Relaxed point defects in Cu2ZnGeS4 (Pmn21)

Each is one defect in a periodic cell, named by the atoms that it adds and removes. Nearby atoms may have rearranged, and its site needn't be the most stable one. Unless it was free, the lattice is the bulk crystal's, which may come from another functional.

One Zn vacancy (Cu16Ge8S32Zn7), relaxed in r2SCAN:
63
Lattice="7.4138 6.4817 -6.1698 7.4138 -6.4817 -6.1698 -7.4138 -6.4817 -6.1698" pbc="T T T"
S 5.537 -5.401 -16.216
Cu 5.539 -7.525 -15.442
S 1.808 -7.534 -13.152
S 3.71 -4.394 -13.22
S 7.414 -4.255 -13.221
S 5.621 -1.058 -13.151
S 9.206 -1.058 -13.151
S 5.605 -7.515 -13.146
S 1.806 -1.036 -13.143
S 13.022 -1.036 -13.143
Zn 3.704 -8.69 -12.366
Cu 5.624 -5.319 -12.361
Zn 3.72 -2.218 -12.398
Ge 7.414 -2.236 -12.389
Zn 11.107 -2.218 -12.398
Ge 0 -8.616 -12.298
Cu 1.859 -5.377 -12.343
S 0 -8.696 -10.112
S -1.896 -5.45 -10.058
S 1.896 -5.45 -10.058
S 5.514 -5.426 -10.068
S 0 -2.08 -10.115
S 7.414 -2.084 -10.122
S 5.537 1.058 -10.056
S 9.291 1.058 -10.056
S 3.704 -8.698 -10.024
S 3.699 -2.203 -10.04
S 11.129 -2.203 -10.04
S 1.877 1.081 -10.046
Cu -1.796 -7.634 -9.282
Cu 1.796 -7.634 -9.282
Cu 5.545 -7.587 -9.254
Zn 0 -4.262 -9.305
Ge 3.703 -4.325 -9.296
Zn 7.414 -4.243 -9.278
Cu 5.554 -1.104 -9.264
Cu 9.273 -1.104 -9.264
Cu 1.875 -1.043 -9.272
Ge 3.66 2.108 -9.327
Ge 11.168 2.108 -9.327
Zn 7.414 2.225 -9.287
S 3.704 2.088 -7.051
S -3.704 -4.39 -7.038
S 3.704 -4.39 -7.038
S 0 -4.266 -6.954
S 5.606 -1.052 -6.982
S 1.808 -1.033 -6.976
S 7.414 -4.259 -6.948
S 7.414 2.215 -6.934
Cu -1.841 -5.388 -6.167
Cu 1.841 -5.388 -6.167
Zn 3.71 -2.208 -6.196
Ge 0 -2.141 -6.218
Cu 5.555 1.105 -6.174
Cu 1.79 1.163 -6.191
Ge 7.414 4.339 -6.199
Cu -5.566 -5.348 -6.122
Cu 5.566 -5.348 -6.122
S 0 -2.08 -3.958
S 3.71 -2.216 -3.854
S 1.9 1.055 -3.898
Cu 1.868 -1.105 -3.084
Ge 3.711 2.156 -3.126
